Relaxed crystal structures

Ag2HgSiSe4 (I-4), relaxed in HSE06:
{"group": "I-4", "cell": {"a": 6.048, "c": 11.401}, "sites": [["Ag", "2a", 0, 0, 0], ["Ag", "2c", 0, 0.5, 0.25], ["Hg", "2b", 0, 0, 0.5], ["Si", "2d", 0, 0.5, 0.75], ["Se", "8g", 0.2227, 0.2803, 0.6371]]}
